Relaxed surfaces of Tl2SiF6 (P63mc)

Miller indices refer to the conventional cell with roughly a = 5.9 Å, c = 9.7 Å. A slab's termination, or an adsorbate's site, needn't be the most stable one. Unless it was free, the lattice is the bulk crystal's, which may come from another functional.

A (11-22) slab (60 F, 10 Si and 20 Tl atoms), relaxed in r2SCAN with the first 34 atoms held:
90
Lattice="10.1397 0 0 0 11.2868 0 0 0 27.484" pbc="T T F"
F 7.049 4.489 11.739
F 8.16 10.133 11.739
F 7.757 2.2 11.754
Tl 1.69 4.645 11.834
F 7.453 7.844 11.754
Tl 3.38 10.289 11.834
F 2.687 1.927 12.205
F 2.383 7.57 12.205
F 9.15 3.86 12.776
F 6.06 9.504 12.776
Tl 0 0.827 12.941
Tl 5.07 6.47 12.941
F 4.765 1.304 13.231
F 4.08 3.6 13.205
F 0.305 6.948 13.231
F 0.99 9.243 13.205
Si 3.38 2.153 13.746
Si 1.69 7.797 13.746
F 1.98 2.971 14.242
F 3.09 8.614 14.242
F 2.687 0.682 14.257
Tl 6.76 3.127 14.337
F 2.383 6.325 14.257
Tl 8.45 8.77 14.337
F 7.757 0.408 14.708
F 7.453 6.052 14.708
F 4.08 2.342 15.279
F 0.99 7.985 15.279
Tl 0 4.952 15.444
Tl 5.07 10.595 15.444
F 9.15 2.082 15.708
F 5.374 5.43 15.734
F 6.06 7.725 15.708
F 9.835 11.073 15.734
F 2.745 4.939 7.323
F 2.325 10.582 7.323
Tl 0.523 3.649 8.114
Tl 4.547 9.293 8.114
F 0.943 1.048 8.3
F 4.127 6.691 8.3
F 4.86 4.399 8.365
F 0.21 10.043 8.365
Si 3.454 5.227 8.799
Si 1.616 10.87 8.799
F 3.032 0.35 9.343
F 2.037 5.994 9.343
Tl 8.474 0.453 9.407
F 2.783 3.727 9.388
Tl 6.736 6.096 9.407
F 2.287 9.37 9.388
F 7.754 3.443 9.702
F 7.456 9.087 9.702
F 4.156 5.44 10.363
F 0.914 11.083 10.363
Tl 4.921 2.332 10.465
Tl 0.149 7.975 10.465
F 9.834 2.803 10.716
F 9.154 5.104 10.696
F 5.375 8.446 10.716
F 6.056 10.747 10.696
Si 8.449 3.664 11.244
Si 6.761 9.307 11.244
Si 8.446 0.637 16.252
Si 6.764 6.28 16.252
F 7.041 1.447 16.758
F 7.463 4.804 16.763
F 8.168 7.09 16.758
F 7.746 10.447 16.763
Tl 1.585 1.696 17.001
Tl 3.485 7.339 17.001
F 2.273 4.635 17.098
F 2.797 10.278 17.098
F 9.136 0.816 17.775
Tl 4.703 3.589 17.784
F 6.074 6.459 17.775
Tl 0.367 9.232 17.784
F 4.187 0.677 18.103
F 0.188 4.048 18.126
F 0.883 6.32 18.103
F 4.882 9.691 18.126
Si 1.609 4.859 18.697
Si 3.46 10.502 18.697
F 2.062 0.028 19.108
F 2.283 3.387 19.129
F 3.008 5.671 19.108
F 2.787 9.03 19.129
Tl 6.646 0.006 19.216
Tl 8.563 5.65 19.216
F 0.879 5.097 20.162
F 4.19 10.741 20.162

A (11-21) slab (48 F, 8 Si and 16 Tl atoms), relaxed in r2SCAN with the first 32 atoms held:
72
Lattice="10.1397 0 0 5.0699 10.0841 0 0 0 27.0781" pbc="T T F"
F 9.835 4.009 11.149
Si 8.45 4.959 11.437
F 12.522 8.974 11.402
F 0.99 0.905 11.475
F 7.049 5.874 11.715
Tl 11.83 6.049 11.768
F 6.06 0.759 11.955
F 7.757 3.661 12.297
Tl 5.07 8.091 12.388
F 10.444 8.626 12.55
F 2.687 3.507 12.802
Si 11.83 9.576 12.838
F 9.15 5.522 12.875
F 8.16 0.407 13.116
Tl 3.38 0.582 13.168
F 4.08 5.377 13.356
F 12.522 8.278 13.698
Tl 10.14 2.625 13.788
F 4.765 3.159 13.95
Si 3.38 4.109 14.238
F 7.453 8.125 14.203
F 6.06 0.055 14.276
F 12.119 5.025 14.516
Tl 6.76 5.199 14.569
F 6.06 9.994 14.756
F 2.687 2.811 15.098
Tl 10.14 7.242 15.189
F 5.374 7.776 15.351
F 7.757 2.658 15.603
Si 6.76 8.726 15.639
F 4.08 4.673 15.677
F 8.16 9.642 15.917
F 2.637 5.131 7.344
F 4.024 7.07 7.871
Tl 10.611 4.076 8.373
F 4.757 4.867 8.489
Si 3.353 5.796 8.694
F 7.525 9.743 8.674
Tl 6.479 6.988 8.845
F 12.069 6.659 9.044
F 1.036 1.576 9.171
F 2.687 4.486 9.65
Tl 9.967 8.766 9.834
F 5.417 9.439 9.793
Si 1.739 0.316 10.037
F 7.773 4.355 10.002
F 4.061 6.378 10.174
F 3.126 1.214 10.377
Tl 8.566 1.39 10.472
F 9.158 6.235 10.558
Tl 4.951 3.529 10.95
F 7.47 9.102 10.975
F 9.153 4.527 16.12
Tl 13.609 9.941 16.196
Tl 5.301 1.774 16.38
F 7.466 7.415 16.496
F 9.78 2.333 16.802
F 12.466 7.153 16.865
Si 8.393 3.304 17.081
F 6.075 9.262 17.078
F 6.995 4.25 17.21
Tl 11.574 4.258 17.534
F 11.041 8.999 17.452
Tl 4.835 6.471 17.72
F 7.642 2.038 17.888
F 10.4 6.772 17.999
F 9.073 3.938 18.448
Si 11.805 7.728 18.357
F 13.183 8.648 18.571
Tl 8.607 8.574 18.728
F 12.503 6.412 19.131
F 11.065 8.283 19.732
